Relaxed structures from a DFT study of a free-standing (100) film of 4 cation layers cut from β (C2/m) Ga2O3; indexed on a 12.2 × 3.0 × 5.8 Å cell, bare

They can include metastable forms, forms that only their symmetry keeps from distorting, and reference structures, such as a clean host or a free molecule. Many lattices were held, and may come from another functional. Learned potentials proposed many of the starting structures, and made any amorphous part.

A film (8 Ga and 12 O atoms), relaxed in r2SCAN+rVV10:
20
Lattice="3.0421 0 0 0 5.8131 0 0 0 24" pbc="T T F"
O 1.483 1.631 6.996
O 1.483 4.138 7.009
Ga 3.004 2.883 7.267
Ga 1.482 5.794 7.871
O 3.004 5.801 8.936
O 3.003 2.863 9.163
Ga 1.482 2.891 10.19
Ga 3.003 5.722 10.883
O 1.482 4.509 11.043
O 1.483 1.263 11.083
O 3.004 0.115 12.917
O 3.004 2.683 12.958
Ga 1.483 1.468 13.117
Ga 3.004 4.3 13.81
O 1.483 4.332 14.837
O 1.484 1.395 15.064
Ga 3.004 1.404 16.129
Ga 1.484 4.316 16.733
O 3.005 3.06 16.991
O 3.005 5.568 17.004
